Relaxed structures from a DFT study of Si on Al's site in Al7BN8 (Cm)

They can include metastable forms and reference structures, such as a clean host or a free molecule. Learned potentials proposed many of the starting structures, and made any amorphous part.

A periodic cell (Al41B6N48Si, charge +1), relaxed in r2SCAN:
96
Lattice="9.7657 0 0.0055 4.8829 -9.1373 0.0027 -0.0177 0 -10.5579" pbc="T T T"
Al 9.897 -9.125 -10.526
N 7.968 -9.049 -10.478
N 7.853 -6.172 -10.55
Al 5.033 -6.085 -10.548
Al 9.767 -6.1 -10.529
N 12.925 -6.101 -10.527
N 8.006 -3.067 -10.533
Al 9.887 -3.051 -10.53
N 5.603 -7.645 -9.641
Si 7.375 -7.63 -9.638
N 10.402 -7.594 -9.639
Al 12.264 -7.588 -9.641
Al 2.497 -4.605 -9.643
N 10.38 -4.595 -9.631
N 5.493 -4.545 -9.636
Al 7.372 -4.537 -9.609
Al 7.364 -1.564 -9.645
Al 2.477 -1.488 -9.629
N 5.469 -1.544 -9.639
N 10.369 -1.498 -9.629
N 7.916 -7.669 -7.938
Al 9.853 -7.609 -7.875
Al 4.953 -4.581 -7.855
Al 9.841 -4.554 -7.851
Al 9.816 -1.551 -7.854
Al 4.957 -1.509 -7.851
Al 4.976 -7.612 -7.848
N 12.831 -7.5 -7.809
N 3.039 -4.699 -7.797
N 7.922 -4.415 -7.784
N 7.904 -1.652 -7.797
N 3.027 -1.395 -7.787
N 10.413 -9.122 -7
Al 12.259 -9.135 -6.985
N 5.547 -6.095 -6.998
Al 7.382 -6.063 -7.003
N 10.594 -6.091 -7.014
B 12.226 -6.08 -6.991
Al 2.496 -3.062 -6.97
N 5.697 -3.044 -7.012
B 7.333 -3.042 -6.995
N 10.425 -3.046 -6.983
B 2.419 -0.113 -6.97
N 0.819 -0.022 -7.016
N 12.743 -6.093 -5.4
N 7.86 -3.046 -5.39
N 2.974 -0.009 -5.435
Al 4.877 -6.094 -5.282
N 8.02 -6.106 -5.28
Al 9.899 -6.095 -5.258
Al 5.011 -3.05 -5.253
Al 9.759 -3.047 -5.267
Al 0.114 -0.01 -5.255
Al 4.881 -0.002 -5.284
N 8.007 -0.004 -5.259
N 3.132 -3.047 -5.246
Al 12.253 -7.65 -4.368
N 5.493 -7.597 -4.365
Al 7.37 -7.59 -4.395
N 10.371 -7.644 -4.355
N 5.5 -4.601 -4.36
Al 7.38 -4.611 -4.38
Al 2.49 -4.54 -4.362
Al 2.495 -1.559 -4.356
N 5.489 -1.497 -4.358
Al 7.371 -1.494 -4.362
N 10.373 -4.549 -4.349
N 10.382 -1.548 -4.348
Al 4.947 -7.638 -2.59
Al 9.849 -7.601 -2.577
Al 4.954 -4.555 -2.586
Al 9.849 -4.591 -2.569
Al 4.964 -1.536 -2.577
Al 9.84 -1.515 -2.572
N 12.799 -7.749 -2.518
N 7.918 -7.481 -2.531
N 7.92 -4.734 -2.511
N 3.038 -4.442 -2.513
N 3.045 -1.631 -2.5
N 7.92 -1.401 -2.514
N 5.717 -6.103 -1.755
B 7.315 -6.115 -1.832
N 5.547 -9.136 -1.712
Al 7.38 -9.121 -1.702
N 10.427 -6.097 -1.692
Al 12.272 -6.098 -1.691
N 5.547 -3.052 -1.717
Al 7.384 -3.061 -1.7
B 2.452 -3.046 -1.712
N 10.59 -3.049 -1.729
N 5.7 -0.001 -1.729
B 7.345 -0.003 -1.723
N 2.987 -3.029 -0.115
N 7.884 -0.004 -0.112
Al 4.888 -3.049 -0.001
Al 0.011 -0.012 -0.004

A periodic cell (Al41B6N48Si, charge -1), relaxed in r2SCAN:
96
Lattice="9.7657 0 0.0055 4.8829 -9.1373 0.0027 -0.0177 0 -10.5579" pbc="T T T"
Al 4.887 -3.046 -10.552
Al 4.91 -9.117 -10.544
Al 9.881 -9.109 -10.519
Al 9.708 -6.099 -10.531
N 12.924 -6.091 -10.529
N 8.002 -3.099 -10.517
Al 9.878 -3.045 -10.526
N 7.975 -8.964 -10.442
N 5.606 -7.607 -9.631
N 10.406 -7.59 -9.638
Al 12.266 -7.58 -9.637
Al 7.416 -4.679 -9.576
Al 2.496 -4.595 -9.642
N 10.378 -4.589 -9.64
N 5.505 -4.541 -9.641
Al 7.374 -1.578 -9.644
N 5.479 -1.532 -9.644
N 10.375 -1.488 -9.63
Al 2.491 -1.435 -9.62
Si 7.434 -7.406 -9.514
Al 9.778 -7.609 -7.88
Al 4.975 -4.574 -7.861
Al 9.793 -4.57 -7.863
Al 4.948 -1.507 -7.854
Al 4.993 -7.615 -7.847
N 12.833 -7.489 -7.804
N 3.044 -4.709 -7.797
N 7.907 -1.606 -7.803
Al 9.816 -1.551 -7.85
N 3.036 -1.465 -7.794
N 7.861 -7.965 -7.735
N 7.9 -4.286 -7.725
Al 7.427 -6.101 -7.18
N 10.414 -9.118 -6.998
Al 12.258 -9.116 -6.984
N 5.564 -6.091 -7.014
N 10.596 -6.096 -7.023
B 12.23 -6.09 -7.01
Al 2.494 -3.078 -6.973
N 10.421 -3.06 -6.989
N 5.689 -3.021 -7.006
B 7.347 -3.009 -6.986
B 2.45 -0.095 -6.978
N 0.799 -0.045 -7.005
N 8.014 -6.102 -5.355
N 12.759 -6.092 -5.4
N 7.863 -3.009 -5.377
N 2.979 -0.048 -5.381
Al 4.899 -6.093 -5.305
Al 9.886 -6.093 -5.279
Al 5.006 -3.036 -5.258
Al 9.76 -3.045 -5.272
Al 0.115 -0.016 -5.26
Al 4.876 -0.002 -5.281
N 12.887 -9.136 -5.246
N 3.127 -3.048 -5.236
N 5.494 -7.597 -4.382
Al 7.378 -7.59 -4.442
N 10.383 -7.634 -4.365
Al 12.26 -7.639 -4.37
N 5.497 -4.592 -4.38
Al 7.382 -4.607 -4.439
N 10.383 -4.552 -4.361
Al 2.496 -4.545 -4.367
Al 2.493 -1.56 -4.334
N 10.376 -1.552 -4.333
N 5.491 -1.492 -4.341
Al 7.373 -1.485 -4.346
Al 4.953 -7.623 -2.605
Al 9.841 -7.592 -2.59
N 7.925 -7.499 -2.608
N 7.924 -4.684 -2.6
Al 4.958 -4.551 -2.602
Al 9.839 -4.58 -2.583
Al 4.961 -1.527 -2.562
Al 9.841 -1.503 -2.558
N 12.802 -7.738 -2.521
N 3.04 -4.433 -2.518
N 3.041 -1.62 -2.473
N 7.922 -1.391 -2.495
N 5.69 -6.09 -1.793
B 7.344 -6.102 -1.831
N 5.553 -9.118 -1.712
Al 7.392 -9.07 -1.674
N 10.587 -9.126 -1.722
N 10.429 -6.087 -1.703
Al 12.273 -6.087 -1.69
Al 7.393 -3.076 -1.697
B 2.461 -3.024 -1.698
N 5.55 -3.049 -1.719
N 10.592 -3.039 -1.726
B 7.354 0.001 -1.708
N 7.832 -6.122 -0.348
N 12.784 -9.135 -0.107
N 2.994 -3.01 -0.111
Al 5.064 -6.073 -0.004

A periodic cell (Al41B6N48Si, atomic moments summing to 0.4 μB), relaxed in r2SCAN:
96
Lattice="9.7657 0 0.0055 4.8829 -9.1373 0.0027 -0.0177 0 -10.5579" pbc="T T T"
Al 9.895 -9.121 -10.533
N 7.969 -9.041 -10.521
Al 5.024 -6.074 -10.546
N 7.852 -6.142 -10.549
Al 9.767 -6.105 -10.536
N 12.919 -6.105 -10.52
N 7.999 -3.06 -10.523
Al 9.878 -3.06 -10.53
N 5.603 -7.639 -9.651
Si 7.38 -7.616 -9.672
Al 2.478 -1.489 -9.663
N 10.409 -7.596 -9.637
Al 12.27 -7.594 -9.639
Al 2.491 -4.613 -9.628
N 10.372 -4.602 -9.622
N 5.492 -4.539 -9.627
Al 7.369 -4.532 -9.599
Al 7.365 -1.555 -9.643
N 5.472 -1.536 -9.638
N 10.369 -1.502 -9.639
N 7.922 -7.638 -7.988
Al 4.977 -7.614 -7.856
Al 9.846 -7.612 -7.876
Al 9.81 -1.555 -7.865
Al 4.95 -1.504 -7.851
N 12.831 -7.505 -7.807
N 3.036 -4.702 -7.783
Al 4.949 -4.58 -7.848
Al 9.835 -4.559 -7.843
N 7.916 -4.416 -7.771
N 7.902 -1.651 -7.796
N 3.02 -1.414 -7.827
N 10.408 -9.121 -6.988
N 5.548 -6.099 -7
Al 7.387 -6.081 -6.997
N 10.594 -6.092 -7.012
B 12.23 -6.08 -6.98
Al 2.494 -3.054 -6.962
N 5.693 -3.043 -7.01
B 7.335 -3.048 -6.985
N 10.42 -3.046 -6.986
B 2.403 -0.145 -7.006
N 0.81 -0.028 -7.043
Al 7.373 0 -6.977
N 2.962 -0.009 -5.558
N 12.752 -6.09 -5.395
N 7.868 -3.051 -5.388
Al 4.89 -6.103 -5.276
N 8.016 -6.133 -5.267
Al 9.895 -6.096 -5.255
Al 9.772 -3.041 -5.261
Al 0.134 -0.01 -5.259
Al 4.85 -0.003 -5.255
N 8.021 -0.005 -5.255
N 3.129 -3.019 -5.232
Al 5.007 -3.048 -5.249
Al 12.262 -7.651 -4.362
N 5.51 -7.601 -4.364
N 10.387 -7.633 -4.36
N 5.497 -4.601 -4.359
Al 7.381 -4.624 -4.377
Al 2.493 -4.527 -4.357
N 5.503 -1.508 -4.359
Al 7.379 -1.496 -4.357
Al 7.411 -7.668 -4.349
N 10.373 -4.55 -4.347
Al 2.535 -1.484 -4.309
N 10.397 -1.546 -4.348
Al 4.967 -7.629 -2.59
Al 9.802 -7.631 -2.592
Al 9.836 -4.599 -2.566
Al 4.943 -4.541 -2.583
Al 4.916 -1.506 -2.588
Al 9.859 -1.521 -2.572
N 12.813 -7.754 -2.512
N 7.894 -7.36 -2.469
N 7.909 -4.686 -2.511
N 3.033 -4.481 -2.511
N 7.934 -1.397 -2.51
N 3.014 -1.764 -2.426
Al 7.422 -9.121 -1.816
B 7.306 -6.061 -1.81
N 5.568 -9.135 -1.724
N 5.701 -6.072 -1.744
N 10.417 -6.116 -1.703
Al 12.264 -6.117 -1.69
B 2.452 -3.084 -1.694
N 10.574 -3.072 -1.719
N 5.536 -3.03 -1.718
Al 7.374 -3.036 -1.697
N 5.719 0 -1.721
B 7.356 -0.002 -1.723
N 2.983 -3.059 -0.088
N 7.902 -0.003 -0.109
Al 4.882 -3.043 0
Al 0.031 -0.013 -0.021

A periodic cell (Al41B6N48Si, charge +1), relaxed in r2SCAN:
96
Lattice="9.7657 0 0.0055 4.8829 -9.1373 0.0027 -0.0177 0 -10.5579" pbc="T T T"
Al 5.019 -6.097 -10.525
Al 9.773 -6.088 -10.543
N 12.908 -6.11 -10.507
N 8.013 -3.058 -10.536
Al 9.89 -3.042 -10.532
N 3.146 0 -10.535
Al 5.025 -0.003 -10.533
Al 12.29 -7.655 -9.688
Al 7.38 -1.566 -9.651
N 5.554 -7.641 -9.581
Al 7.444 -7.641 -9.641
N 10.409 -7.586 -9.617
Al 2.481 -4.615 -9.633
N 10.374 -4.587 -9.617
N 5.475 -4.549 -9.624
Al 7.366 -4.542 -9.647
N 5.5 -1.552 -9.633
Al 2.494 -1.482 -9.643
N 10.373 -1.491 -9.627
N 13.06 -7.916 -8.022
Si 4.985 -7.694 -7.922
Al 4.948 -4.604 -7.853
Al 9.799 -4.515 -7.858
Al 4.977 -1.512 -7.855
Al 9.808 -1.527 -7.865
N 7.978 -7.736 -7.79
Al 9.902 -7.607 -7.837
N 7.891 -4.485 -7.793
N 7.901 -1.752 -7.788
N 3.053 -1.364 -7.795
N 3.012 -4.667 -7.734
N 5.721 -9.078 -7.057
N 5.487 -6.226 -7.075
B 7.396 -9.115 -7.001
N 10.463 -9.132 -6.988
Al 7.374 -6.126 -6.991
N 10.609 -6.018 -6.967
N 5.686 -3.082 -7.005
B 7.33 -3.073 -7.001
Al 2.491 -2.965 -6.955
N 10.42 -3.017 -6.982
Al 7.419 -0.097 -7.001
B 12.093 -5.704 -6.78
N 7.871 -9.124 -5.408
N 12.726 -6.023 -5.403
N 7.855 -3.053 -5.395
Al 5.009 -9.122 -5.264
Al 9.775 -9.132 -5.277
N 12.902 -9.129 -5.262
Al 4.871 -6.101 -5.3
N 7.985 -6.087 -5.262
Al 9.752 -3.031 -5.263
Al 9.853 -6.074 -5.213
N 3.127 -3.025 -5.237
Al 5.006 -3.042 -5.247
N 5.489 -7.579 -4.37
Al 7.375 -7.579 -4.358
N 10.373 -7.626 -4.358
Al 12.247 -7.639 -4.377
N 5.486 -4.61 -4.376
Al 7.37 -4.595 -4.359
Al 2.503 -1.53 -4.352
N 5.497 -1.493 -4.358
Al 7.379 -1.489 -4.369
N 10.388 -1.526 -4.364
Al 2.485 -4.482 -4.305
N 10.373 -4.528 -4.338
Al 4.959 -7.623 -2.583
Al 9.854 -7.602 -2.568
Al 4.971 -4.564 -2.576
Al 9.838 -4.577 -2.557
Al 4.965 -1.536 -2.574
Al 9.85 -1.501 -2.576
N 12.813 -7.725 -2.542
N 7.933 -7.483 -2.52
N 7.921 -4.703 -2.518
N 3.053 -4.434 -2.492
N 3.046 -1.646 -2.51
N 7.933 -1.405 -2.539
N 5.559 -9.124 -1.708
Al 7.4 -9.13 -1.696
N 5.718 -6.1 -1.723
B 7.352 -6.097 -1.723
N 10.442 -6.089 -1.702
Al 12.283 -6.096 -1.687
N 5.553 -3.051 -1.714
B 2.461 -3.041 -1.705
Al 7.394 -3.046 -1.705
N 10.599 -3.038 -1.728
N 5.718 -0.002 -1.74
B 7.353 -0.027 -1.735
N 7.881 -0.032 -0.191
N 7.888 -6.091 -0.116
N 2.987 -3.05 -0.096
Al 4.889 -3.045 0.003
Al 0.009 -0.004 -0.001

A periodic cell (Al41B6N48Si, charge -1), relaxed in r2SCAN:
96
Lattice="9.7657 0 0.0055 4.8829 -9.1373 0.0027 -0.0177 0 -10.5579" pbc="T T T"
Al 4.883 -3.04 -10.554
N 8.021 -9.131 -10.516
Al 5.003 -6.083 -10.521
Al 9.774 -6.102 -10.541
N 12.896 -6.115 -10.513
N 8.011 -3.035 -10.527
Al 9.89 -3.046 -10.526
Al 5.027 0 -10.538
Al 9.695 -0.007 -10.458
Al 12.311 -7.66 -9.6
N 5.501 -7.603 -9.559
Al 7.397 -7.644 -9.612
N 10.408 -7.596 -9.626
Al 2.484 -4.606 -9.637
N 10.367 -4.596 -9.625
N 5.488 -4.542 -9.632
Al 7.373 -4.535 -9.635
Al 2.5 -1.491 -9.626
N 5.503 -1.548 -9.638
Al 7.408 -1.506 -9.605
N 10.401 -1.521 -9.635
Si 4.795 -7.776 -7.917
Al 4.919 -4.628 -7.861
Al 9.715 -1.419 -7.894
N 7.972 -7.754 -7.786
Al 9.888 -7.611 -7.844
N 3.014 -4.62 -7.792
N 7.887 -4.521 -7.788
Al 9.808 -4.52 -7.844
Al 4.998 -1.528 -7.847
N 3.068 -1.37 -7.783
N 12.788 -7.268 -7.708
N 7.832 -1.843 -7.736
N 5.467 -6.254 -7.07
Al 7.501 -0.009 -7.134
N 5.766 -9.07 -7.006
B 7.396 -9.11 -6.996
N 10.496 -9.136 -7.012
Al 7.347 -6.157 -6.993
N 10.573 -6.039 -6.999
B 12.213 -5.989 -6.966
N 5.667 -3.12 -6.997
B 7.308 -3.117 -6.986
Al 2.469 -2.987 -6.98
N 10.388 -2.97 -7.009
N 7.904 -9.132 -5.387
N 12.742 -6.044 -5.367
N 7.853 -3.084 -5.375
Al 5.021 -9.127 -5.256
Al 9.807 -9.136 -5.3
N 12.916 -9.134 -5.309
Al 4.867 -6.123 -5.293
N 7.988 -6.103 -5.258
Al 9.873 -6.076 -5.258
Al 4.991 -3.064 -5.254
Al 9.752 -3.027 -5.282
N 3.115 -3.034 -5.244
Al 7.386 -7.594 -4.354
N 10.382 -7.627 -4.37
Al 12.265 -7.639 -4.407
N 5.486 -4.621 -4.364
Al 7.37 -4.613 -4.354
Al 2.502 -1.539 -4.36
N 5.501 -1.507 -4.373
Al 7.386 -1.495 -4.412
N 5.504 -7.594 -4.338
Al 2.481 -4.52 -4.348
N 10.363 -4.53 -4.348
N 10.386 -1.531 -4.345
N 12.801 -7.733 -2.56
Al 4.95 -7.636 -2.56
Al 9.845 -7.603 -2.587
Al 4.958 -4.567 -2.575
Al 9.837 -4.577 -2.567
Al 4.958 -1.534 -2.591
Al 9.84 -1.496 -2.559
N 7.923 -1.407 -2.566
N 7.925 -7.494 -2.511
N 7.918 -4.706 -2.507
N 3.04 -4.441 -2.508
N 3.038 -1.643 -2.513
N 5.693 -0.001 -1.763
B 7.339 -0.005 -1.761
N 5.534 -9.128 -1.655
N 5.711 -6.099 -1.718
B 7.351 -6.098 -1.703
N 10.434 -6.093 -1.712
Al 12.277 -6.108 -1.691
B 2.464 -3.048 -1.706
N 5.55 -3.047 -1.724
Al 7.394 -3.035 -1.7
N 10.593 -3.044 -1.73
Al 2.496 0.001 -1.676
N 7.84 -0.008 -0.248
N 7.883 -6.099 -0.112
N 3 -3.049 -0.117

A periodic cell (Al41B6N48Si, atomic moments summing to 0.4 μB), relaxed in r2SCAN:
96
Lattice="9.7657 0 0.0055 4.8829 -9.1373 0.0027 -0.0177 0 -10.5579" pbc="T T T"
Al 0.004 -0.01 -10.553
Al 5.015 -6.091 -10.523
Al 9.787 -6.083 -10.538
N 12.906 -6.084 -10.501
N 8.027 -3.058 -10.535
Al 4.845 -3.045 -10.528
Al 9.91 -3.043 -10.536
N 3.145 -0.021 -10.522
Al 5.023 -0.003 -10.527
Al 12.297 -7.639 -9.683
Al 7.441 -7.652 -9.634
N 5.548 -7.637 -9.574
N 10.412 -7.586 -9.614
N 5.494 -4.558 -9.629
N 10.39 -4.585 -9.616
Al 2.518 -4.545 -9.596
Al 7.376 -4.543 -9.643
Al 7.387 -1.568 -9.645
Al 2.53 -1.547 -9.602
N 5.513 -1.542 -9.635
N 10.387 -1.493 -9.625
N 13.061 -7.935 -8.028
Si 4.97 -7.681 -7.913
Al 4.894 -4.566 -7.872
Al 9.821 -4.526 -7.854
Al 4.926 -1.546 -7.868
Al 9.832 -1.526 -7.861
N 7.968 -7.692 -7.787
Al 9.887 -7.621 -7.834
N 7.909 -4.472 -7.789
N 7.919 -1.754 -7.783
N 2.99 -4.826 -7.695
N 3.023 -1.238 -7.737
N 5.477 -6.204 -7.075
Al 2.547 -2.981 -7.08
B 7.387 -9.069 -6.987
N 5.71 -9.049 -7.046
Al 7.366 -6.099 -6.989
N 5.713 -3.084 -6.998
B 7.346 -3.074 -7.004
N 10.449 -3.024 -6.995
Al 7.414 -0.105 -7.006
N 5.572 -0.016 -6.997
N 10.583 -6.049 -6.946
B 12.076 -5.771 -6.747
N 7.869 -9.093 -5.385
N 12.712 -6.056 -5.365
N 7.876 -3.054 -5.389
Al 5.003 -9.112 -5.262
Al 9.771 -9.135 -5.278
N 12.897 -9.132 -5.259
Al 4.859 -6.099 -5.296
N 7.976 -6.082 -5.251
N 3.128 -3.029 -5.294
Al 5.005 -3.043 -5.258
Al 9.774 -3.031 -5.278
Al 9.841 -6.082 -5.205
N 5.483 -7.573 -4.357
Al 12.242 -7.65 -4.357
N 5.485 -4.605 -4.373
Al 7.368 -4.587 -4.357
Al 2.506 -1.53 -4.396
N 5.502 -1.498 -4.358
Al 7.384 -1.497 -4.369
N 10.389 -1.52 -4.375
Al 7.369 -7.572 -4.342
N 10.368 -7.632 -4.347
Al 2.487 -4.483 -4.339
N 10.372 -4.53 -4.344
Al 4.952 -7.62 -2.573
Al 9.847 -7.604 -2.56
Al 4.963 -4.56 -2.574
Al 9.834 -4.575 -2.565
N 3.042 -1.637 -2.556
Al 4.958 -1.537 -2.576
Al 9.849 -1.501 -2.586
N 12.806 -7.732 -2.524
N 7.927 -7.484 -2.505
N 7.917 -4.702 -2.516
N 3.047 -4.44 -2.533
N 7.931 -1.405 -2.537
N 10.585 -3.037 -1.752
N 5.558 -9.126 -1.711
N 5.717 -6.098 -1.721
B 7.357 -6.098 -1.709
N 10.442 -6.085 -1.705
Al 12.285 -6.079 -1.684
B 2.465 -3.041 -1.747
N 5.547 -3.048 -1.703
Al 7.389 -3.045 -1.696
Al 2.519 -0.01 -1.693
N 5.714 -0.001 -1.736
B 7.357 -0.021 -1.723
N 2.974 -3.045 -0.217
N 7.89 -0.027 -0.185
N 7.899 -6.097 -0.112

A periodic cell (Al41B6N48Si, charge +1), relaxed in r2SCAN:
96
Lattice="9.7657 0 0.0055 4.8829 -9.1373 0.0027 -0.0177 0 -10.5579" pbc="T T T"
Al 5.005 -6.085 -10.535
N 12.887 -6.098 -10.528
Al 9.887 -3.058 -10.533
N 8.004 -3.045 -10.53
N 3.217 -0.002 -10.547
Si 4.984 -0.003 -10.532
N 10.351 -7.683 -9.685
N 5.469 -1.46 -9.688
N 5.5 -7.644 -9.643
Al 7.372 -7.638 -9.642
Al 12.274 -7.595 -9.646
Al 2.486 -4.607 -9.641
N 10.368 -4.62 -9.633
N 5.485 -4.523 -9.636
Al 7.369 -4.535 -9.638
Al 2.488 -1.505 -9.644
Al 7.391 -1.548 -9.649
N 10.382 -1.499 -9.639
Al 4.953 -7.606 -7.859
Al 9.827 -7.64 -7.851
Al 4.946 -4.582 -7.854
Al 9.829 -4.561 -7.851
Al 4.944 -1.502 -7.854
Al 9.836 -1.537 -7.855
N 7.918 -7.744 -7.81
N 12.794 -7.494 -7.807
N 3.03 -4.701 -7.8
N 7.913 -4.441 -7.798
N 7.911 -1.648 -7.81
N 3.035 -1.398 -7.813
N 5.537 -6.094 -6.997
Al 7.378 -6.091 -6.982
N 10.581 -6.109 -7.028
B 12.213 -6.096 -6.999
Al 2.495 -3.051 -6.984
N 5.698 -3.034 -7.031
B 7.331 -3.045 -7.002
N 10.42 -3.048 -6.994
N 0.819 -0.002 -7.019
B 2.445 -0.002 -7.001
N 5.539 -0.003 -6.993
Al 7.38 -0.002 -6.98
N 12.735 -6.098 -5.4
N 7.852 -3.044 -5.404
N 2.973 -0.002 -5.409
Al 4.872 -6.093 -5.28
N 8.018 -6.098 -5.258
Al 9.897 -6.102 -5.255
N 3.135 -3.044 -5.261
Al 5.013 -3.04 -5.257
Al 9.754 -3.049 -5.277
Al 0.126 -0.003 -5.258
Al 4.871 -0.002 -5.274
N 8.015 -0.003 -5.257
Al 12.262 -7.654 -4.359
N 5.488 -7.59 -4.354
Al 7.369 -7.583 -4.371
N 5.494 -4.593 -4.365
Al 7.376 -4.605 -4.371
Al 2.494 -4.537 -4.373
N 10.377 -4.549 -4.362
Al 2.486 -1.559 -4.374
N 10.371 -1.552 -4.351
Al 7.38 -1.489 -4.362
N 10.379 -7.653 -4.339
N 5.497 -1.489 -4.343
Al 4.959 -7.631 -2.574
Al 9.829 -7.591 -2.574
Al 4.96 -4.559 -2.587
Al 9.842 -4.584 -2.583
Al 4.946 -1.552 -2.578
Al 9.841 -1.512 -2.571
N 12.796 -7.757 -2.501
N 7.921 -7.488 -2.52
N 7.923 -4.7 -2.52
N 3.041 -4.442 -2.522
N 3.038 -1.654 -2.523
N 7.913 -1.385 -2.504
N 5.706 -6.091 -1.735
B 7.334 -6.091 -1.725
N 10.432 -6.095 -1.711
Al 12.272 -6.09 -1.7
B 2.451 -3.053 -1.728
Al 7.39 -3.051 -1.703
N 10.59 -3.052 -1.732
N 5.55 -3.047 -1.714
N 0.68 -0.003 -1.707
Al 2.514 -0.002 -1.726
B 7.365 -0.001 -1.686
N 5.665 -0.003 -1.63
N 7.868 -6.097 -0.118
N 2.984 -3.046 -0.121
N 7.886 -0.002 -0.12
Al 9.76 -6.096 -0.011
Al 4.877 -3.047 -0.014
Al 0.013 -0.003 -0.002

A periodic cell (Al41B6N48Si, charge -1), relaxed in r2SCAN:
96
Lattice="9.7657 0 0.0055 4.8829 -9.1373 0.0027 -0.0177 0 -10.5579" pbc="T T T"
Al 5.003 -6.086 -10.528
N 12.887 -6.06 -10.51
Al 9.928 -3.055 -10.543
Al 4.786 -3.048 -10.488
N 8.029 -3.042 -10.524
Al 0.026 -0.019 -10.545
N 3.227 -0.039 -10.528
Si 4.988 -0.007 -10.526
N 10.353 -7.678 -9.685
N 5.507 -1.435 -9.696
Al 7.379 -7.659 -9.627
N 5.503 -7.646 -9.638
Al 12.281 -7.579 -9.639
N 5.523 -4.552 -9.647
N 10.394 -4.611 -9.633
Al 2.556 -4.483 -9.571
Al 7.389 -4.537 -9.631
Al 2.574 -1.658 -9.551
Al 7.408 -1.544 -9.638
N 10.424 -1.508 -9.636
Al 4.931 -7.578 -7.851
Al 4.851 -4.505 -7.891
Al 4.834 -1.584 -7.89
Al 9.881 -1.522 -7.852
N 7.904 -7.666 -7.8
Al 9.806 -7.67 -7.842
N 12.781 -7.566 -7.804
Al 9.87 -4.571 -7.848
N 7.942 -4.427 -7.788
N 7.943 -1.66 -7.804
N 2.969 -4.904 -7.708
N 2.964 -1.175 -7.701
Al 2.578 -3.048 -7.169
N 5.666 -9.085 -6.996
B 7.314 -9.062 -6.968
N 10.551 -6.156 -7.011
B 12.204 -6.166 -6.976
N 5.513 -6.044 -7.01
Al 7.356 -6.045 -6.978
B 7.357 -3.051 -7.007
N 5.747 -3.036 -7.011
N 10.462 -3.047 -7.012
N 5.513 -0.055 -7.007
Al 7.359 -0.049 -6.982
N 7.851 -9.086 -5.364
N 12.73 -6.147 -5.368
N 7.884 -3.044 -5.384
Al 4.987 -9.122 -5.255
Al 4.864 -6.084 -5.287
Al 9.876 -6.115 -5.258
N 3.139 -3.045 -5.338
Al 5.012 -3.042 -5.274
Al 9.786 -3.047 -5.304
Al 4.865 -0.013 -5.281
N 7.998 -6.086 -5.242
N 7.995 -0.011 -5.245
N 5.497 -4.585 -4.357
Al 7.376 -4.59 -4.362
N 10.376 -4.557 -4.382
Al 2.497 -4.544 -4.438
Al 2.489 -1.553 -4.439
Al 7.376 -1.5 -4.358
N 10.37 -1.54 -4.37
N 10.367 -7.66 -4.33
Al 12.25 -7.666 -4.337
N 5.477 -7.579 -4.34
Al 7.359 -7.567 -4.343
N 5.496 -1.499 -4.334
Al 4.956 -7.626 -2.561
Al 9.822 -7.594 -2.564
Al 9.837 -4.583 -2.603
N 3.035 -4.466 -2.599
Al 4.951 -4.55 -2.579
N 3.029 -1.64 -2.598
Al 4.933 -1.562 -2.568
Al 9.841 -1.512 -2.589
N 12.793 -7.762 -2.48
N 7.915 -7.488 -2.494
N 7.919 -4.694 -2.513
N 7.911 -1.384 -2.499
B 2.45 -3.055 -1.808
N 10.56 -3.051 -1.782
N 5.705 -6.09 -1.729
B 7.344 -6.098 -1.705
N 10.432 -6.09 -1.718
Al 12.276 -6.065 -1.69
N 5.532 -3.047 -1.675
Al 7.375 -3.049 -1.677
N 0.682 -0.007 -1.711
Al 2.52 -0.035 -1.711
B 7.393 0 -1.678
N 10.532 -9.136 -1.628
N 2.942 -3.051 -0.338
N 12.793 -9.132 -0.119
N 7.888 -6.108 -0.115
Al 9.786 -6.082 -0.002
